Relaxed structures: Pd2Ag2Zn

In Pd2Ag2Zn, every Pd atom was replaced by Ni, Cu or Pt. Each began in the structure of Pd2Ag2Zn, and the atoms and the lattice relaxed within its symmetry.

Pd2Ag2Zn (I4/mmm), relaxed in vdW-DF3-opt1 (Quantum ESPRESSO):
{"group": "I4/mmm", "cell": {"a": 2.918, "c": 17.875}, "sites": [["Ag", "4e", 0, 0, 0.1949], ["Pd", "4e", 0, 0, 0.4127], ["Zn", "2a", 0, 0, 0]]}

Pd2Ag2Zn (I4/mmm), relaxed in optB86b-vdW (VASP):
{"group": "I4/mmm", "cell": {"a": 2.93, "c": 17.952}, "sites": [["Ag", "4e", 0, 0, 0.195], ["Pd", "4e", 0, 0, 0.4124], ["Zn", "2a", 0, 0, 0]]}

Ni2Ag2Zn (I4/mmm), relaxed in PBEsol (our DFT code):
{"group": "I4/mmm", "cell": {"a": 2.787, "c": 17.101}, "sites": [["Ag", "4e", 0, 0, 0.1888], ["Ni", "4e", 0, 0, 0.4157], ["Zn", "2a", 0, 0, 0]]}

Ni2Ag2Zn (I4/mmm), relaxed in optB86b-vdW (VASP):
{"group": "I4/mmm", "cell": {"a": 2.815, "c": 17.217}, "sites": [["Ag", "4e", 0, 0, 0.1888], ["Ni", "4e", 0, 0, 0.4156], ["Zn", "2a", 0, 0, 0]]}

Ni2Ag2Zn (I4/mmm), relaxed in HSE06 (our DFT code):
{"group": "I4/mmm", "cell": {"a": 2.843, "c": 17.114}, "sites": [["Ag", "4e", 0, 0, 0.1877], ["Ni", "4e", 0, 0, 0.4178], ["Zn", "2a", 0, 0, 0]]}

Cu2Ag2Zn (I4/mmm), relaxed in PBEsol (our DFT code):
{"group": "I4/mmm", "cell": {"a": 2.83, "c": 17.317}, "sites": [["Ag", "4e", 0, 0, 0.1903], ["Cu", "4e", 0, 0, 0.4128], ["Zn", "2a", 0, 0, 0]]}

Cu2Ag2Zn (I4/mmm), relaxed in optB86b-vdW (VASP):
{"group": "I4/mmm", "cell": {"a": 2.854, "c": 17.547}, "sites": [["Ag", "4e", 0, 0, 0.1906], ["Cu", "4e", 0, 0, 0.4122], ["Zn", "2a", 0, 0, 0]]}

Pt2Ag2Zn (I4/mmm), relaxed in PBEsol (our DFT code):
{"group": "I4/mmm", "cell": {"a": 2.84, "c": 18.799}, "sites": [["Ag", "4e", 0, 0, 0.1959], ["Pt", "4e", 0, 0, 0.4106], ["Zn", "2a", 0, 0, 0]]}

Pt2Ag2Zn (I4/mmm), relaxed in vdW-DF3-opt1 (Quantum ESPRESSO):
{"group": "I4/mmm", "cell": {"a": 2.857, "c": 18.819}, "sites": [["Ag", "4e", 0, 0, 0.1958], ["Pt", "4e", 0, 0, 0.4111], ["Zn", "2a", 0, 0, 0]]}

Pt2Ag2Zn (I4/mmm), relaxed in optB86b-vdW (VASP):
{"group": "I4/mmm", "cell": {"a": 2.865, "c": 18.968}, "sites": [["Ag", "4e", 0, 0, 0.196], ["Pt", "4e", 0, 0, 0.4106], ["Zn", "2a", 0, 0, 0]]}

Pt2Ag2Zn (I4/mmm), relaxed in HSE06 (our DFT code):
{"group": "I4/mmm", "cell": {"a": 2.889, "c": 18.809}, "sites": [["Ag", "4e", 0, 0, 0.1946], ["Pt", "4e", 0, 0, 0.4122], ["Zn", "2a", 0, 0, 0]]}

Pt2Ag2Zn (I4/mmm), relaxed in LDA (SIESTA):
{"group": "I4/mmm", "cell": {"a": 2.818, "c": 18.604}, "sites": [["Ag", "4e", 0, 0, 0.1957], ["Pt", "4e", 0, 0, 0.4107], ["Zn", "2a", 0, 0, 0]]}

Cu2Ag2Zn (I4/mmm), held on the lattice of Pd2Ag2Zn, relaxed in r2SCAN (our DFT code):
{"group": "I4/mmm", "cell": {"a": 2.931, "c": 17.958}, "sites": [["Ag", "4e", 0, 0, 0.1887], ["Cu", "4e", 0, 0, 0.4147], ["Zn", "2a", 0, 0, 0]]}

Cu2Ag2Zn (I4/mmm), held on the lattice of Pd2Ag2Zn, relaxed in PBEsol (our DFT code):
{"group": "I4/mmm", "cell": {"a": 2.904, "c": 17.811}, "sites": [["Ag", "4e", 0, 0, 0.1898], ["Cu", "4e", 0, 0, 0.4131], ["Zn", "2a", 0, 0, 0]]}

Cu2Ag2Zn (I4/mmm), held on the lattice of Pd2Ag2Zn, relaxed in optB86b-vdW (VASP):
{"group": "I4/mmm", "cell": {"a": 2.931, "c": 17.951}, "sites": [["Ag", "4e", 0, 0, 0.1902], ["Cu", "4e", 0, 0, 0.4125], ["Zn", "2a", 0, 0, 0]]}

Cu2Ag2Zn (I4/mmm), held on the lattice of Pd2Ag2Zn, relaxed in HSE06 (our DFT code):
{"group": "I4/mmm", "cell": {"a": 2.958, "c": 17.961}, "sites": [["Ag", "4e", 0, 0, 0.1896], ["Cu", "4e", 0, 0, 0.4135], ["Zn", "2a", 0, 0, 0]]}
